Relaxed structures from a DFT study of RuP (Pnma)

They can include metastable forms and reference structures, such as a clean host or a free molecule. Learned potentials proposed many of the starting structures, and made any amorphous part.

A crystal (RuP), relaxed in rev-vdW-DF2:
{"group": "Pnma", "cell": {"a": 5.545, "b": 3.158, "c": 6.182}, "sites": [["P", "4c", 0.1919, 0.25, 0.065], ["Ru", "4c", 0.0078, 0.75, 0.294]]}
